Relaxed crystal structures

LiZn3 (Pm-3m), relaxed in r2SCAN:
{"group": "Pm-3m", "cell": {"a": 3.826}, "sites": [["Li", "1a", 0, 0, 0], ["Zn", "3c", 0, 0.5, 0.5]]}

MoZn7 (Fm-3m), no spin, relaxed in r2SCAN:
{"group": "Fm-3m", "cell": {"a": 7.703}, "sites": [["Mo", "4a", 0, 0, 0], ["Zn", "4b", 0.5, 0.5, 0.5], ["Zn", "24d", 0, 0.25, 0.25]]}
